Relaxed surfaces of K2Mg2TeO6 (C2/m)

Miller indices refer to the conventional cell with roughly a = 5.4 Å, b = 9.3 Å, c = 6.6 Å, beta = 108.7°. A slab's termination, or an adsorbate's site, needn't be the most stable one. Unless it was free, the lattice is the bulk crystal's, which may come from another functional.

A (001) slab (4 K, 4 Mg, 12 O and 2 Te atoms), relaxed in r2SCAN:
22
Lattice="5.3001 0 0 -2.5933 4.6223 0 0 0 27.9603" pbc="T T F"
K -1.133 3.744 8.062
O 0.338 0.544 9.84
O 3.015 2.341 9.826
O 0.562 3.758 9.843
Mg 2.163 0.688 10.879
Mg -0.453 2.184 10.885
Te 2.2 3.756 10.88
O 3.977 0.552 11.929
O 1.376 2.335 11.923
O -1.463 3.73 11.933
K 3.076 2.09 13.984
K 0.317 3.703 13.976
O 2.009 0.619 16.031
O -0.445 2.063 16.027
O 2.017 3.458 16.037
Mg 3.823 0.483 17.081
Te 1.192 2.038 17.08
Mg -1.455 3.609 17.075
O 0.348 0.626 18.12
O 2.831 2.036 18.117
O 0.378 3.453 18.134
K -0.775 2.049 19.898

A (001) slab (4 K, 4 Mg, 12 O and 2 Te atoms), relaxed in r2SCAN with the first 8 atoms held:
22
Lattice="5.3001 0 0 -2.5933 4.6223 0 0 0 25.9129" pbc="T T F"
Mg 2.15 0.686 10.88
Mg -0.454 2.211 10.88
Te 2.201 3.759 10.88
O 3.975 0.553 11.933
O 1.371 2.341 11.916
O -1.463 3.737 11.933
K 3.074 2.09 13.98
K 0.318 3.703 13.98
K 3.936 0.804 7.882
K -1.225 3.826 7.882
O 0.326 0.557 9.797
O 3.026 2.35 9.772
O 0.568 3.789 9.772
O 1.986 0.577 15.858
O -0.469 2.014 15.858
O 1.999 3.414 15.895
Te 1.158 1.977 16.948
Mg 3.804 0.431 17.108
Mg -1.486 3.528 17.108
O 0.334 0.571 17.908
O 2.794 1.974 17.913
O 0.354 3.402 17.913
